Relaxed structures: Fm-3m GeTe(100) on Im-3 IrP3(100)

4 cells of GeTe(100) on 1 of IrP3(100), with [01-1] along [001]; the film is strained by −4.6% and −4.6% in the plane and −0.3% along its normal. The learned potential PET-MAD placed the film on the substrate, for up to three pairs of terminations. DFT then relaxed up to 6 Å on each side of the interface, with the rest of the substrate held and the rest of the film rigid, and the same atoms of each slab alone.

The interface (32 Ge, 24 Ir, 72 P and 32 Te atoms), relaxed in r2SCAN+rVV10:
160
Lattice="8.0195 0 0 0 8.0195 0 0 0 60.48" pbc="T T F"
P 8.014 2.872 7.058
P 8.017 5.144 7.053
P 2.932 0 7.72
P 5.08 0.001 7.72
P 4.004 2.99 7.969
P 4.005 5.03 7.972
Ir 1.95 2.015 8.491
Ir 6.06 2.014 8.493
Ir 1.949 6.005 8.491
Ir 6.061 6.006 8.493
P 8.017 1.093 9.327
P 8.016 6.927 9.323
P 1.126 4.01 9.362
P 6.882 4.009 9.362
P 2.884 1.181 10.433
P 5.126 1.181 10.435
P 2.885 6.838 10.434
P 5.126 6.838 10.436
P 1.169 4.01 11.586
P 6.849 4.011 11.585
P 0.001 1.115 11.651
P 0 6.907 11.652
Ir 2.005 2.005 12.455
Ir 6.015 2.005 12.455
Ir 2.005 6.015 12.455
Ir 6.015 6.015 12.455
P 2.841 0 13.345
P 5.178 0 13.345
P 4.01 2.895 13.292
P 4.01 5.125 13.292
P 1.115 2.841 14.46
P 6.904 2.841 14.46
P 1.115 5.178 14.46
P 6.904 5.178 14.46
P 2.841 0 15.575
P 5.178 0 15.575
P 4.01 2.895 15.629
P 4.01 5.125 15.629
Ir 2.005 2.005 16.465
Ir 6.015 2.005 16.465
Ir 2.005 6.015 16.465
Ir 6.015 6.015 16.465
P 0 1.115 17.301
P 0 6.904 17.301
P 1.169 4.01 17.355
P 6.851 4.01 17.355
P 2.895 1.169 18.47
P 5.125 1.169 18.47
P 2.895 6.851 18.47
P 5.125 6.851 18.47
P 0 1.115 19.638
P 1.169 4.01 19.585
P 6.851 4.01 19.585
P 0 6.904 19.638
Ir 2.005 2.005 20.475
Ir 6.015 2.005 20.475
Ir 2.005 6.015 20.475
Ir 6.015 6.015 20.475
P 4.01 2.895 21.311
P 4.01 5.125 21.311
P 2.841 0 21.365
P 5.178 0 21.365
P 1.115 2.841 22.48
P 6.904 2.841 22.48
P 1.115 5.178 22.48
P 6.904 5.178 22.48
P 2.841 0 23.595
P 5.178 0 23.595
P 4.01 2.895 23.648
P 4.01 5.125 23.648
Ir 2.005 2.005 24.485
Ir 6.015 2.005 24.485
Ir 2.005 6.015 24.485
Ir 6.015 6.015 24.485
P 0 1.114 25.277
P 0 6.909 25.275
P 1.169 4.011 25.351
P 6.851 4.011 25.351
P 2.894 1.184 26.528
P 5.128 1.185 26.528
P 2.892 6.844 26.526
P 5.128 6.845 26.525
P 0.001 1.108 27.579
P 1.169 4.016 27.571
P 6.852 4.016 27.571
P 0.002 6.922 27.576
Ir 1.937 2.013 28.479
Ir 6.084 2.012 28.48
Ir 1.937 6.021 28.474
Ir 6.085 6.022 28.473
P 4.011 5.125 29.344
P 2.785 0.01 29.421
P 5.235 0.009 29.42
P 4.011 2.921 29.357
P 0.002 2.819 29.925
P 0.002 5.215 29.928
Ge 4.018 2.268 31.735
Ge 4.015 5.698 31.727
Te 2.033 7.93 31.965
Te 6.003 7.931 31.958
Ge 0.003 2.026 32.203
Ge 0.006 5.972 32.224
Te 2.054 3.936 32.726
Te 5.983 3.939 32.728
Ge 5.996 7.813 34.95
Ge 2.067 7.817 34.955
Te 4.046 1.626 35.633
Ge 2.014 3.788 35.6
Ge 6.052 3.792 35.603
Te 0.037 1.608 35.696
Te 4.047 5.754 35.744
Te 0.037 5.747 35.758
Ge 0.038 1.647 38.631
Ge 4.048 1.647 38.631
Te 2.043 3.652 38.631
Te 6.052 3.652 38.631
Ge 0.038 5.656 38.631
Ge 4.048 5.656 38.631
Te 2.043 7.661 38.631
Te 6.052 7.661 38.631
Te 0.038 1.647 41.594
Te 4.048 1.647 41.594
Ge 2.043 3.652 41.594
Ge 6.052 3.652 41.594
Te 0.038 5.656 41.594
Te 4.048 5.656 41.594
Ge 2.043 7.661 41.594
Ge 6.052 7.661 41.594
Ge 0.038 1.647 44.556
Ge 4.048 1.647 44.556
Te 2.043 3.652 44.556
Te 6.052 3.652 44.556
Ge 0.038 5.656 44.556
Ge 4.048 5.656 44.556
Te 2.043 7.661 44.556
Te 6.052 7.661 44.556
Te 0.038 1.647 47.518
Te 4.048 1.647 47.518
Ge 2.043 3.652 47.518
Ge 6.052 3.652 47.518
Te 0.038 5.656 47.518
Te 4.048 5.656 47.518
Ge 2.043 7.661 47.518
Ge 6.052 7.661 47.518
Te 2.066 3.631 50.493
Te 6.076 3.631 50.493
Te 2.066 7.641 50.493
Te 6.076 7.641 50.493
Ge 0.026 1.664 50.655
Ge 4.035 1.664 50.655
Ge 0.026 5.674 50.655
Ge 4.035 5.674 50.655
Ge 1.993 3.705 53.269
Ge 6.003 3.705 53.269
Ge 1.993 7.714 53.269
Ge 6.003 7.714 53.269
Te 0.072 1.602 53.542
Te 4.082 1.602 53.542
Te 0.072 5.612 53.542
Te 4.082 5.612 53.542

The strained slab of Fm-3m GeTe(100) alone (32 Ge and 32 Te atoms), relaxed in r2SCAN+rVV10:
64
Lattice="8.0195 0 0 0 8.0195 0 0 0 34.56" pbc="T T F"
Te 2.058 3.729 6.725
Te 6.068 3.733 6.725
Te 2.061 7.741 6.725
Te 6.066 7.74 6.725
Ge 0.042 1.73 7.123
Ge 4.055 1.731 7.121
Ge 0.044 5.741 7.123
Ge 4.054 5.738 7.121
Ge 2.068 3.732 9.641
Ge 6.08 3.733 9.64
Ge 2.069 7.743 9.641
Ge 6.079 7.741 9.641
Te 0.077 1.724 9.888
Te 4.089 1.726 9.887
Te 0.079 5.735 9.888
Te 4.087 5.734 9.887
Ge 0.068 1.729 12.836
Ge 4.078 1.729 12.836
Te 2.073 3.734 12.836
Te 6.082 3.734 12.836
Ge 0.068 5.739 12.836
Ge 4.078 5.739 12.836
Te 2.073 7.744 12.836
Te 6.082 7.744 12.836
Te 0.068 1.729 15.799
Te 4.078 1.729 15.799
Ge 2.073 3.734 15.799
Ge 6.082 3.734 15.799
Te 0.068 5.739 15.799
Te 4.078 5.739 15.799
Ge 2.073 7.744 15.799
Ge 6.082 7.744 15.799
Ge 0.068 1.729 18.761
Ge 4.078 1.729 18.761
Te 2.073 3.734 18.761
Te 6.082 3.734 18.761
Ge 0.068 5.739 18.761
Ge 4.078 5.739 18.761
Te 2.073 7.744 18.761
Te 6.082 7.744 18.761
Te 0.068 1.729 21.723
Te 4.078 1.729 21.723
Ge 2.073 3.734 21.723
Ge 6.082 3.734 21.723
Te 0.068 5.739 21.723
Te 4.078 5.739 21.723
Ge 2.073 7.744 21.723
Ge 6.082 7.744 21.723
Te 2.096 3.713 24.698
Te 6.106 3.713 24.698
Te 2.096 7.723 24.698
Te 6.106 7.723 24.698
Ge 0.056 1.747 24.86
Ge 4.066 1.747 24.86
Ge 0.056 5.756 24.86
Ge 4.066 5.756 24.86
Ge 2.023 3.787 27.473
Ge 6.033 3.787 27.473
Ge 2.023 7.797 27.473
Ge 6.033 7.797 27.473
Te 0.102 1.685 27.746
Te 4.112 1.685 27.746
Te 0.102 5.694 27.746
Te 4.112 5.694 27.746
